Relaxed point defects in Sr3SnO (P63/mmc)

Each is one defect in a periodic cell, named by the atoms that it adds and removes. Nearby atoms may have rearranged, and its site needn't be the most stable one. Unless it was free, the lattice is the bulk crystal's, which may come from another functional.

Sr in place of one O atom (O11Sn12Sr37, charge -2), relaxed in r2SCAN+rVV10:
60
Lattice="0 0 12.095 10.8713 6.2766 0 0 12.5531 0" pbc="T T T"
Sn 3.639 2.105 1.492
Sr 1.887 5.299 1.519
Sr 5.358 5.258 1.515
Sn 0.015 8.345 1.515
Sr 3.667 8.285 1.521
Sn 7.227 8.398 1.521
Sr 5.535 11.536 1.525
Sr 9.003 11.583 1.513
Sr 7.226 14.566 1.517
Sr 8.871 5.127 1.704
Sr 10.856 8.632 1.733
Sr 2.03 11.38 1.726
O 10.867 6.286 2.832
O 3.634 6.281 3.028
O 7.261 12.564 3.028
Sr 3.632 4.24 4.545
Sr 1.858 7.294 4.547
Sr 5.384 7.288 4.544
Sr 9.106 7.296 4.531
Sr 7.23 10.518 4.534
Sr 1.757 13.563 4.515
Sr 5.487 13.581 4.545
Sr 10.87 16.801 4.522
Sn 0.011 4.184 4.615
Sn 7.235 4.184 4.611
Sn 3.628 10.469 4.607
Sr 9.004 13.571 4.557
O 0 0.003 6.045
O 3.63 6.275 6.046
O 7.244 12.552 6.045
Sn 3.639 2.101 7.466
Sr 5.389 5.248 7.548
Sr 1.868 5.269 7.543
Sr 3.635 8.314 7.546
Sn 7.242 8.359 7.486
Sr 5.481 11.551 7.542
Sr 7.246 14.587 7.548
Sn 10.868 14.649 7.481
Sr 0 2.035 7.568
Sr 1.759 11.524 7.552
Sr 9.023 11.557 7.553
Sr 9.123 17.813 7.576
O 3.616 6.275 9.062
O 7.233 12.547 9.064
O 0.016 12.559 9.257
Sr 2.018 1.169 10.357
Sr 8.846 7.444 10.371
Sr 0.011 10.221 10.383
Sn 7.224 4.176 10.594
Sr 3.645 4.277 10.576
Sr 1.864 7.252 10.571
Sr 5.346 7.294 10.57
Sn 3.646 10.439 10.569
Sr 7.223 10.546 10.58
Sn 10.861 10.485 10.58
Sr 8.99 13.532 10.562
Sr 5.523 13.583 10.578
Sr 0.023 0.032 12.094
O 3.622 6.287 12.093
O 7.252 12.553 12.093

Sr in place of one O atom (O11Sn12Sr37, charge +3, atomic moments summing to 0.2 μB), loosely relaxed in r2SCAN+rVV10:
60
Lattice="0 0 12.095 10.8713 6.2766 0 0 12.5531 0" pbc="T T T"
O 3.648 6.245 0.068
O 7.193 12.592 0.063
Sr 8.912 5.253 1.5
Sr 1.778 11.535 1.541
Sr 8.981 11.659 1.52
Sn 10.828 14.689 1.467
Sr 1.826 5.351 1.618
Sr 3.596 8.306 1.554
Sn 7.17 8.361 1.559
Sr 5.485 11.52 1.571
Sr 7.22 14.596 1.615
Sr 5.309 5.266 1.651
Sn 3.651 14.659 1.69
Sr 10.481 8.473 1.892
O 10.746 6.268 2.886
O 3.554 6.28 3.106
O 7.216 12.554 3.078
Sr 10.686 16.736 4.297
Sr 1.673 0.991 4.463
Sn 3.583 10.463 4.467
Sr 3.579 4.244 4.625
Sn 7.19 4.156 4.564
Sr 8.931 7.179 4.647
Sr 5.276 7.352 4.572
Sn 10.839 10.443 4.632
Sr 7.239 10.503 4.553
Sr 5.456 13.54 4.596
Sr 8.962 13.526 4.619
Sr 1.82 7.31 4.651
O 10.802 18.734 5.944
O 3.598 6.27 6.115
O 7.2 12.517 6.093
Sr 1.627 11.156 7.087
Sr 0.023 1.933 7.476
Sr 5.437 5.303 7.515
Sr 9.095 17.68 7.524
Sn 3.592 2.094 7.646
Sn 7.258 8.336 7.586
Sr 5.492 11.47 7.595
Sr 8.973 11.497 7.609
Sr 7.198 14.534 7.587
Sn 10.818 14.547 7.562
Sr 1.867 5.226 7.655
Sr 3.67 8.25 7.683
O 0.012 12.369 9.019
O 3.699 6.25 9.115
O 7.173 12.552 9.113
Sr 2.24 12.641 9.785
Sr 9.099 7.308 10.375
Sr 10.809 16.544 10.449
Sr 4.005 4.359 10.568
Sn 10.583 10.738 10.577
Sr 8.92 13.618 10.596
Sn 7.332 16.764 10.603
Sr 1.897 7.18 10.651
Sr 5.475 7.293 10.69
Sn 3.749 10.159 10.678
Sr 7.2 10.544 10.651
Sr 5.534 13.595 10.668
Sr 1.665 2.394 11.39

Sr in place of one O atom (O11Sn12Sr37, charge +1, atomic moments summing to 0.4 μB), relaxed in r2SCAN+rVV10:
60
Lattice="0 0 12.095 10.8713 6.2766 0 0 12.5531 0" pbc="T T T"
O 3.609 6.233 0.004
O 7.231 12.556 0.033
Sr 8.946 5.192 1.501
Sr 3.573 8.33 1.481
Sn 7.075 8.344 1.527
Sr 9.003 11.587 1.479
Sn 10.844 14.669 1.478
Sr 5.288 5.228 1.551
Sr 1.775 5.441 1.624
Sr 5.498 11.508 1.578
Sr 1.749 11.59 1.55
Sr 7.292 14.553 1.607
Sn 3.903 14.596 1.85
Sr 10.253 8.356 2.009
O 10.728 6.217 2.994
O 3.559 6.294 3.049
O 7.283 12.498 3.06
Sr 10.74 16.725 4.389
Sr 1.702 0.991 4.502
Sr 3.588 4.215 4.549
Sr 5.29 7.325 4.499
Sn 3.593 10.431 4.493
Sr 1.842 7.316 4.623
Sn 10.83 10.446 4.613
Sr 7.241 10.481 4.558
Sr 5.482 13.517 4.606
Sr 8.991 13.492 4.597
Sn 7.224 16.693 4.565
Sr 8.917 7.098 4.735
O 10.809 18.735 6.001
O 3.607 6.268 6.056
O 7.228 12.503 6.083
Sr 1.67 11.26 7.239
Sn 3.622 14.618 7.418
Sr 0.003 1.963 7.488
Sr 5.418 5.27 7.466
Sn 10.838 14.578 7.545
Sr 1.866 5.203 7.572
Sr 3.678 8.252 7.614
Sn 7.24 8.324 7.586
Sr 5.461 11.512 7.591
Sr 8.971 11.505 7.573
Sr 7.177 14.538 7.575
Sr 9.104 17.671 7.599
O 0.001 12.403 9.001
O 3.67 6.236 9.055
O 7.173 12.551 9.099
Sr 2.125 13.035 9.92
Sn 10.681 10.65 10.378
Sr 3.851 4.265 10.466
Sr 9.19 7.338 10.457
Sr 0.024 10.36 10.508
Sr 1.88 7.187 10.571
Sr 5.44 7.256 10.619
Sn 3.68 10.299 10.591
Sr 7.202 10.526 10.604
Sr 8.945 13.596 10.555
Sn 7.288 16.732 10.593
Sr 5.501 13.596 10.686
Sr 1.604 2.586 12.059

Sr in place of one O atom (O11Sn12Sr37, charge -1, atomic moments summing to 0.4 μB), relaxed in r2SCAN+rVV10:
60
Lattice="0 0 12.095 10.8713 6.2766 0 0 12.5531 0" pbc="T T T"
O 3.618 6.264 0.031
O 7.212 12.56 0.013
Sr 0.085 2.001 1.491
Sr 3.7 8.315 1.464
Sn 7.247 8.347 1.478
Sr 8.97 11.467 1.497
Sn 10.767 14.49 1.545
Sr 9.023 17.718 1.506
Sr 1.853 5.279 1.566
Sr 5.373 5.294 1.597
Sr 5.522 11.441 1.598
Sr 7.193 14.529 1.567
Sn 3.767 2.328 1.881
Sr 1.552 10.924 2.071
O 3.608 6.348 3.049
O 10.785 18.745 3.003
O 7.236 12.509 3.063
Sr 9.013 7.262 4.368
Sn 10.825 10.456 4.495
Sr 1.73 13.534 4.489
Sr 8.999 13.476 4.519
Sn 7.219 4.205 4.577
Sr 3.572 4.27 4.581
Sr 1.843 7.327 4.556
Sr 5.321 7.312 4.599
Sr 7.221 10.512 4.622
Sr 5.462 13.582 4.567
Sn 3.614 10.418 4.686
Sr 10.594 16.744 4.725
O 10.754 6.276 5.995
O 3.575 6.286 6.081
O 7.244 12.549 6.07
Sr 10.59 8.364 7.229
Sn 3.63 2.129 7.339
Sn 7.182 8.368 7.544
Sr 1.702 11.559 7.485
Sr 7.271 14.602 7.505
Sr 5.29 5.207 7.582
Sr 1.815 5.274 7.592
Sr 8.972 5.337 7.581
Sr 3.595 8.297 7.584
Sr 5.418 11.578 7.58
Sr 8.971 11.583 7.629
Sn 10.822 14.652 7.574
O 10.732 6.322 8.992
O 3.576 6.213 9.104
O 7.215 12.596 9.066
Sr 1.53 1.629 9.776
Sn 3.685 10.24 10.367
Sr 9.049 7.388 10.533
Sr 0.04 10.57 10.453
Sr 5.573 13.732 10.517
Sn 7.25 4.219 10.589
Sr 5.372 7.212 10.554
Sr 1.851 7.26 10.607
Sr 7.148 10.575 10.575
Sn 10.757 10.611 10.571
Sr 8.982 13.616 10.632
Sr 3.62 4.189 10.717
Sr 2.74 12.706 12.043

Sr in place of one Sn atom (O12Sn11Sr37, charge +2, atomic moments summing to 0.5 μB), relaxed in r2SCAN+rVV10:
60
Lattice="0 0 12.095 10.8713 6.2766 0 0 12.5531 0" pbc="T T T"
Sr 0.018 1.922 1.401
Sr 1.969 5.312 1.428
Sn 3.553 2.124 1.548
Sr 5.45 5.321 1.487
Sr 3.702 8.339 1.487
Sr 1.745 11.449 1.508
Sr 5.426 11.604 1.492
Sr 8.92 11.594 1.465
Sr 7.169 14.618 1.502
Sr 9.137 17.73 1.494
Sn 7.328 8.418 1.563
Sn 10.859 14.567 1.565
O 3.755 6.357 2.99
O 7.117 12.629 3.003
O 10.865 18.734 3.008
Sr 3.828 4.334 4.506
Sr 9.046 7.061 4.522
Sr 2.018 7.425 4.507
Sr 5.45 7.357 4.541
Sn 3.599 10.467 4.535
Sr 7.008 10.618 4.525
Sr 1.794 13.339 4.522
Sr 5.396 13.632 4.534
Sr 8.824 13.697 4.529
Sn 7.25 16.732 4.534
Sr 10.855 16.702 4.533
Sr 10.852 10.424 4.589
O 3.703 6.328 6.048
O 7.131 12.622 6.062
O 10.865 18.752 6.052
Sn 3.543 2.14 7.497
Sn 7.307 8.411 7.488
Sn 10.866 14.557 7.489
Sr 1.928 5.294 7.634
Sr 5.428 5.316 7.557
Sr 3.683 8.324 7.557
Sr 1.746 11.472 7.553
Sr 5.441 11.584 7.577
Sr 8.934 11.576 7.615
Sr 7.195 14.611 7.566
Sr 9.127 17.757 7.569
Sr 0.007 1.948 7.68
O 3.678 6.311 9.081
O 0.002 12.466 9.091
O 7.19 12.588 9.09
Sn 0.007 4.182 10.634
Sr 3.653 4.256 10.58
Sr 9.104 7.239 10.585
Sr 1.89 7.303 10.58
Sr 5.415 7.31 10.556
Sr 0.001 10.471 10.58
Sn 3.633 10.461 10.575
Sr 7.23 10.535 10.585
Sr 1.778 13.513 10.583
Sr 5.468 13.594 10.585
Sr 8.982 13.575 10.584
Sn 7.258 16.734 10.576
O 3.7 6.322 12.066
O 0.002 12.466 12.077
O 7.192 12.585 12.083

Sr in place of one Sn atom (O12Sn11Sr37, charge +4), relaxed in r2SCAN+rVV10:
60
Lattice="0 0 12.095 10.8713 6.2766 0 0 12.5531 0" pbc="T T T"
Sr 0.005 1.918 1.37
Sr 1.956 5.31 1.36
Sr 8.906 11.6 1.375
Sr 5.431 5.304 1.504
Sr 3.684 8.327 1.503
Sr 1.745 11.46 1.498
Sr 5.433 11.582 1.489
Sr 7.179 14.613 1.501
Sr 9.13 17.738 1.49
Sn 3.527 2.132 1.591
Sn 7.335 8.424 1.595
Sn 10.857 14.545 1.597
O 3.66 6.3 3.019
O 7.195 12.576 3.012
O 10.864 18.782 3.01
Sr 3.853 4.294 4.539
Sr 9.028 7.063 4.526
Sr 5.433 7.325 4.537
Sr 2.019 7.471 4.538
Sn 3.614 10.47 4.54
Sr 10.868 10.464 4.535
Sr 7.006 10.564 4.529
Sr 1.822 13.346 4.524
Sr 5.427 13.594 4.535
Sr 8.842 13.741 4.527
Sn 7.243 16.724 4.54
Sr 10.857 16.735 4.523
O 10.869 18.78 6.047
O 3.654 6.296 6.05
O 7.203 12.576 6.05
Sn 7.334 8.422 7.448
Sn 3.528 2.144 7.469
Sn 10.866 14.533 7.467
Sr 5.439 5.312 7.567
Sr 3.695 8.331 7.567
Sr 1.754 11.474 7.556
Sr 5.438 11.586 7.574
Sr 7.178 14.613 7.555
Sr 9.126 17.753 7.571
Sr 0.008 1.919 7.694
Sr 1.962 5.315 7.705
Sr 8.913 11.599 7.693
O 3.702 6.323 9.087
O 0.002 12.464 9.086
O 7.174 12.6 9.086
Sn 0.009 4.191 10.583
Sn 7.256 4.189 10.579
Sr 3.683 4.254 10.579
Sr 9.094 7.236 10.578
Sr 1.903 7.341 10.58
Sr 5.419 7.315 10.58
Sr 0.005 10.478 10.578
Sn 3.633 10.465 10.58
Sr 7.189 10.537 10.581
Sr 1.78 13.509 10.578
Sr 5.451 13.593 10.576
Sr 8.964 13.618 10.582
O 3.703 6.321 12.076
O 7.169 12.597 12.071
O 10.869 18.741 12.071

Sr in place of one Sn atom (O12Sn11Sr37, charge -2, atomic moments summing to 0.6 μB), loosely relaxed in r2SCAN+rVV10:
60
Lattice="0 0 12.095 10.8713 6.2766 0 0 12.5531 0" pbc="T T T"
Sr 1.905 5.29 1.449
Sr 0.006 1.987 1.488
Sn 3.613 2.095 1.453
Sr 5.419 5.302 1.479
Sr 3.671 8.323 1.478
Sn 7.26 8.382 1.455
Sr 1.745 11.487 1.486
Sr 5.455 11.586 1.485
Sr 8.969 11.572 1.494
Sr 7.195 14.604 1.488
Sn 10.862 14.642 1.451
Sr 9.134 17.768 1.483
O 3.732 6.343 2.974
O 7.114 12.632 2.997
O 10.869 18.685 2.995
Sn 7.235 4.181 4.531
Sr 3.77 4.314 4.51
Sr 9.078 7.102 4.536
Sr 5.455 7.339 4.517
Sr 1.989 7.392 4.508
Sn 3.612 10.464 4.53
Sr 10.828 10.457 4.521
Sr 7.061 10.601 4.538
Sr 1.775 13.38 4.538
Sr 5.397 13.623 4.532
Sr 8.844 13.687 4.54
Sr 10.865 16.704 4.528
O 3.744 6.353 6.048
O 0.005 12.411 6.068
O 7.118 12.639 6.07
Sr 5.422 5.312 7.547
Sr 3.682 8.324 7.549
Sr 0.009 1.993 7.578
Sn 3.614 2.098 7.589
Sr 1.908 5.29 7.566
Sn 7.261 8.385 7.579
Sr 1.747 11.485 7.576
Sr 5.456 11.587 7.585
Sr 8.973 11.571 7.575
Sr 7.191 14.608 7.581
Sn 10.865 14.641 7.587
Sr 9.134 17.77 7.579
O 3.66 6.302 9.066
O 0.005 12.522 9.084
O 7.218 12.582 9.085
Sr 1.753 1.027 10.577
Sn 0.003 4.192 10.575
Sn 7.253 4.195 10.581
Sr 3.626 4.252 10.558
Sr 1.864 7.3 10.559
Sr 5.391 7.305 10.56
Sr 9.116 7.311 10.576
Sr 0.001 10.515 10.582
Sn 3.632 10.466 10.581
Sr 7.26 10.527 10.579
Sr 5.476 13.583 10.586
Sr 9.01 13.564 10.58
O 3.659 6.301 12.051
O 0 12.523 12.073
O 7.216 12.576 12.077

Sr in place of one Sn atom (O12Sn11Sr37, charge -4), relaxed in r2SCAN+rVV10:
60
Lattice="0 0 12.095 10.8713 6.2766 0 0 12.5531 0" pbc="T T T"
Sr 1.93 5.298 1.346
Sn 7.253 8.38 1.443
Sn 3.656 14.627 1.398
Sn 10.862 14.68 1.403
Sr 0.054 1.997 1.547
Sr 5.421 5.292 1.49
Sr 3.666 8.328 1.493
Sr 1.755 11.485 1.484
Sr 5.473 11.585 1.47
Sr 8.997 11.596 1.529
Sr 7.198 14.613 1.474
Sr 9.142 17.789 1.487
O 3.696 6.322 2.956
O 7.089 12.64 3.002
O 10.867 18.662 3.016
Sn 7.2 4.198 4.529
Sr 3.637 4.271 4.481
Sr 1.892 7.31 4.486
Sr 5.405 7.315 4.508
Sn 3.602 10.432 4.529
Sr 10.754 10.404 4.502
Sr 7.021 10.598 4.543
Sr 5.365 13.636 4.529
Sr 8.766 13.717 4.544
Sr 10.853 16.667 4.536
Sr 9.059 7.074 4.56
Sr 1.761 13.309 4.561
O 3.721 6.344 6.041
O 0.006 12.4 6.08
O 7.104 12.65 6.069
Sr 5.432 5.321 7.511
Sr 3.7 8.33 7.514
Sr 9.003 11.596 7.542
Sr 0.057 2 7.565
Sr 1.929 5.298 7.631
Sn 7.251 8.38 7.613
Sr 1.751 11.469 7.599
Sr 5.473 11.584 7.601
Sn 3.639 14.614 7.629
Sr 7.183 14.621 7.588
Sn 10.844 14.678 7.626
Sr 9.134 17.793 7.608
O 3.692 6.325 9.072
O 0.011 12.548 9.102
O 7.246 12.576 9.089
Sr 3.687 4.257 10.546
Sr 5.423 7.317 10.547
Sr 1.898 7.352 10.549
Sn 0.009 4.196 10.565
Sn 7.259 4.202 10.583
Sr 9.133 7.336 10.599
Sr 0.002 10.531 10.595
Sn 3.64 10.47 10.581
Sr 7.299 10.534 10.587
Sr 1.775 13.575 10.586
Sr 5.489 13.577 10.58
Sr 9.028 13.567 10.575
O 3.685 6.318 12.017
O 0.013 12.543 12.083
O 7.238 12.58 12.072

Sr in place of one Sn atom (O12Sn11Sr37, charge +3, atomic moments summing to 0.3 μB), relaxed in r2SCAN+rVV10:
60
Lattice="0 0 12.095 10.8713 6.2766 0 0 12.5531 0" pbc="T T T"
Sr 0.005 1.929 1.381
Sr 1.943 5.305 1.367
Sr 5.426 5.307 1.512
Sr 3.68 8.325 1.51
Sr 1.74 11.462 1.502
Sr 5.432 11.585 1.481
Sr 8.921 11.589 1.46
Sr 7.179 14.609 1.492
Sr 9.125 17.745 1.484
Sn 3.526 2.137 1.582
Sn 7.319 8.415 1.583
Sn 10.858 14.558 1.58
O 3.657 6.303 3.026
O 7.136 12.609 3.001
O 10.856 18.771 3.011
Sr 0.056 4.152 4.534
Sn 7.236 4.179 4.536
Sr 3.855 4.302 4.544
Sr 9.024 7.076 4.523
Sr 5.424 7.347 4.543
Sr 2.006 7.473 4.542
Sn 3.599 10.467 4.537
Sr 7.024 10.596 4.524
Sr 1.809 13.335 4.523
Sr 5.402 13.606 4.53
Sr 8.828 13.704 4.522
Sr 10.839 16.727 4.527
O 3.652 6.3 6.05
O 10.861 18.776 6.045
O 7.146 12.609 6.053
Sn 3.536 2.146 7.484
Sn 7.318 8.416 7.467
Sn 10.867 14.553 7.484
Sr 5.435 5.314 7.568
Sr 3.688 8.327 7.568
Sr 1.749 11.476 7.551
Sr 5.445 11.58 7.575
Sr 8.934 11.586 7.595
Sr 7.193 14.61 7.56
Sr 9.125 17.762 7.573
Sr 0.012 1.939 7.683
Sr 1.945 5.303 7.707
O 3.703 6.324 9.092
O 0.003 12.469 9.085
O 7.202 12.583 9.076
Sn 0.016 4.186 10.589
Sr 3.687 4.256 10.583
Sr 9.105 7.238 10.577
Sr 1.909 7.336 10.584
Sr 5.429 7.317 10.583
Sr -0.001 10.475 10.575
Sn 3.637 10.466 10.58
Sr 7.242 10.536 10.576
Sr 1.782 13.513 10.58
Sr 5.479 13.586 10.571
Sr 8.992 13.572 10.579
Sn 7.259 16.737 10.58
O 3.702 6.324 12.079
O 7.193 12.581 12.076
O 10.87 18.743 12.069

Sr in place of one Sn atom (O12Sn11Sr37, charge +1, atomic moments summing to 0.8 μB), relaxed in r2SCAN+rVV10:
60
Lattice="0 0 12.095 10.8713 6.2766 0 0 12.5531 0" pbc="T T T"
Sr 0.009 1.933 1.449
Sr 1.949 5.309 1.441
Sr 8.926 11.593 1.448
Sn 3.558 2.117 1.532
Sr 5.446 5.316 1.491
Sr 3.705 8.336 1.497
Sn 7.31 8.409 1.548
Sr 1.742 11.444 1.501
Sr 5.421 11.599 1.49
Sr 7.16 14.616 1.495
Sn 10.858 14.58 1.536
Sr 9.132 17.729 1.487
O 3.762 6.356 2.991
O 7.102 12.633 2.995
O 10.865 18.664 2.995
Sr 3.81 4.336 4.52
Sr 9.089 7.065 4.522
Sr 2.037 7.414 4.52
Sr 5.472 7.353 4.537
Sn 3.617 10.461 4.535
Sr 7.036 10.621 4.521
Sr 1.771 13.341 4.521
Sr 5.379 13.622 4.531
Sr 8.818 13.693 4.52
Sn 7.24 16.73 4.535
Sr 10.864 16.68 4.53
Sr 10.857 10.452 4.585
O 3.735 6.341 6.059
O 7.121 12.625 6.061
O 10.866 18.682 6.062
Sn 3.551 2.132 7.505
Sn 7.302 8.405 7.493
Sn 10.865 14.568 7.505
Sr 0.007 1.974 7.619
Sr 1.917 5.292 7.631
Sr 5.428 5.309 7.565
Sr 3.69 8.325 7.559
Sr 1.748 11.478 7.56
Sr 5.447 11.581 7.572
Sr 8.962 11.57 7.619
Sr 7.189 14.604 7.564
Sr 9.128 17.759 7.578
O 3.681 6.315 9.087
O 0.002 12.487 9.089
O 7.189 12.586 9.088
Sn 7.254 4.187 10.575
Sr 3.648 4.262 10.578
Sr 1.884 7.306 10.579
Sr 5.416 7.304 10.572
Sr 9.117 7.27 10.582
Sn 3.632 10.464 10.575
Sr 7.231 10.538 10.582
Sr 1.756 13.549 10.582
Sr 5.463 13.595 10.582
Sr 8.981 13.582 10.581
Sr 10.869 16.765 10.581
Sn 0.001 4.185 10.661
O 3.688 6.317 12.074
O 0 12.483 12.08
O 7.185 12.586 12.079

Sr in place of one Sn atom (O12Sn11Sr37, charge -1, atomic moments summing to 0.3 μB), relaxed in r2SCAN+rVV10:
60
Lattice="0 0 12.095 10.8713 6.2766 0 0 12.5531 0" pbc="T T T"
Sr 1.917 5.287 1.448
Sr 0.001 1.986 1.469
Sn 3.588 2.107 1.488
Sr 5.431 5.319 1.485
Sr 3.693 8.327 1.465
Sn 7.271 8.398 1.489
Sr 1.745 11.489 1.487
Sr 5.449 11.587 1.482
Sr 8.957 11.575 1.47
Sr 7.182 14.608 1.475
Sn 10.86 14.612 1.509
Sr 9.133 17.769 1.479
O 3.762 6.368 2.981
O 7.099 12.645 2.993
O 10.869 18.682 2.988
Sn 7.229 4.191 4.529
Sr 3.779 4.326 4.523
Sr 9.093 7.134 4.524
Sr 5.481 7.339 4.516
Sr 2.038 7.429 4.508
Sn 3.62 10.482 4.528
Sr 10.866 10.517 4.516
Sr 7.063 10.607 4.533
Sr 1.769 13.414 4.529
Sr 5.383 13.609 4.536
Sr 8.811 13.72 4.523
Sr 10.869 16.723 4.526
O 3.745 6.352 6.049
O 0.001 12.437 6.059
O 7.125 12.625 6.061
Sn 10.865 14.584 7.505
Sr 0.004 2.01 7.564
Sn 3.616 2.088 7.596
Sr 1.929 5.26 7.586
Sr 5.429 5.303 7.565
Sr 3.684 8.319 7.571
Sn 7.24 8.369 7.598
Sr 1.756 11.508 7.569
Sr 8.952 11.534 7.6
Sr 5.449 11.582 7.585
Sr 7.184 14.595 7.58
Sr 9.128 17.785 7.573
O 3.657 6.291 9.079
O 7.207 12.571 9.089
O 10.87 18.782 9.077
Sn 0.003 4.19 10.576
Sr 3.643 4.243 10.569
Sr 1.871 7.286 10.563
Sr 5.402 7.291 10.567
Sr 9.111 7.289 10.569
Sr 0.001 10.502 10.579
Sn 3.614 10.458 10.583
Sr 7.23 10.52 10.587
Sr 1.751 13.561 10.566
Sr 5.457 13.575 10.577
Sr 8.991 13.555 10.575
Sn 7.266 16.736 10.578
O 3.661 6.301 12.06
O 7.202 12.58 12.07
O 10.869 18.779 12.066

Sr in place of one Sn atom (O12Sn11Sr37, charge -3, atomic moments summing to 0.4 μB), loosely relaxed in r2SCAN+rVV10:
60
Lattice="0 0 12.095 10.8713 6.2766 0 0 12.5531 0" pbc="T T T"
Sn 3.622 2.093 1.448
Sn 7.246 8.381 1.434
Sn 10.863 14.671 1.417
Sr 1.875 5.286 1.493
Sr 5.412 5.31 1.469
Sr 3.661 8.317 1.484
Sr 10.866 8.26 1.475
Sr 1.74 11.483 1.487
Sr 5.467 11.577 1.47
Sr 8.988 11.565 1.502
Sr 7.21 14.601 1.493
Sr 9.135 17.76 1.49
O 3.746 6.349 2.982
O -0.001 12.4 2.991
O 7.116 12.627 2.99
Sr 3.79 4.312 4.517
Sr 9.085 7.126 4.535
Sr 5.454 7.337 4.52
Sr 1.951 7.362 4.515
Sn 3.6 10.462 4.533
Sr 10.858 10.489 4.52
Sr 7.064 10.598 4.533
Sr 1.774 13.413 4.537
Sr 5.415 13.615 4.527
Sr 8.915 13.629 4.529
Sn 7.256 16.726 4.532
Sr 10.857 16.717 4.528
O 3.745 6.352 6.052
O 7.114 12.634 6.067
O 10.87 18.685 6.069
Sr 1.877 5.282 7.535
Sr 8.994 11.554 7.546
Sr -0.001 1.986 7.582
Sn 3.62 2.101 7.604
Sr 5.407 5.306 7.57
Sr 3.667 8.319 7.558
Sn 7.245 8.382 7.598
Sr 1.738 11.477 7.574
Sr 5.465 11.585 7.588
Sr 7.207 14.601 7.57
Sn 10.862 14.665 7.622
Sr 9.13 17.767 7.579
O 3.638 6.304 9.072
O 0.001 12.529 9.089
O 7.228 12.585 9.08
Sr 1.755 1.03 10.58
Sn 0.005 4.192 10.576
Sn 7.243 4.195 10.575
Sr 3.604 4.256 10.565
Sr 1.856 7.298 10.568
Sr 5.376 7.313 10.561
Sr 9.11 7.304 10.579
Sr 0.002 10.519 10.577
Sn 3.631 10.472 10.578
Sr 7.267 10.534 10.578
Sr 5.492 13.595 10.58
Sr 9.013 13.583 10.574
O 3.645 6.301 12.058
O 0.002 12.527 12.065
O 7.227 12.583 12.07
